Relaxed structures from a DFT study of the gas-phase reaction SiCl(CH3)3 + Si(NH2)4 → Si(CH3)3(NH2) + SiCl(NH2)3; second reactant: a molecular model of an amino group, surface modeled: silicon nitride

They can include metastable forms and fragments. Learned potentials proposed many of the starting structures.

An intermediate (3 C, 1 Cl, 17 H, 4 N and 2 Si atoms, singlet), relaxed in ωB97X-D3(BJ):
27
pbc="F F F"
C -1.382 -0.727 1.68
H -1.587 -1.563 0.995
H -0.623 -1.042 2.412
H -2.313 -0.505 2.228
Si -0.856 0.784 0.729
C -2.039 1.218 -0.626
H -2.336 0.325 -1.194
H -2.945 1.674 -0.193
H -1.58 1.932 -1.327
C -0.552 2.226 1.871
H -1.488 2.522 2.371
H 0.182 1.983 2.656
H -0.182 3.097 1.308
Cl 1.009 1.689 -2.643
N -0.14 -1.402 -1.754
H -0.261 -2.316 -2.166
H -0.286 -0.67 -2.444
Si 1.212 -1.139 -0.749
N 1.302 -2.42 0.362
H 2.142 -2.625 0.877
H 0.497 -2.918 0.698
N 0.776 0.469 -0.015
H 1.527 0.759 0.609
H 0.861 1.108 -0.909
N 2.8 -0.829 -1.282
H 2.886 -0.031 -1.906
H 3.375 -1.599 -1.59
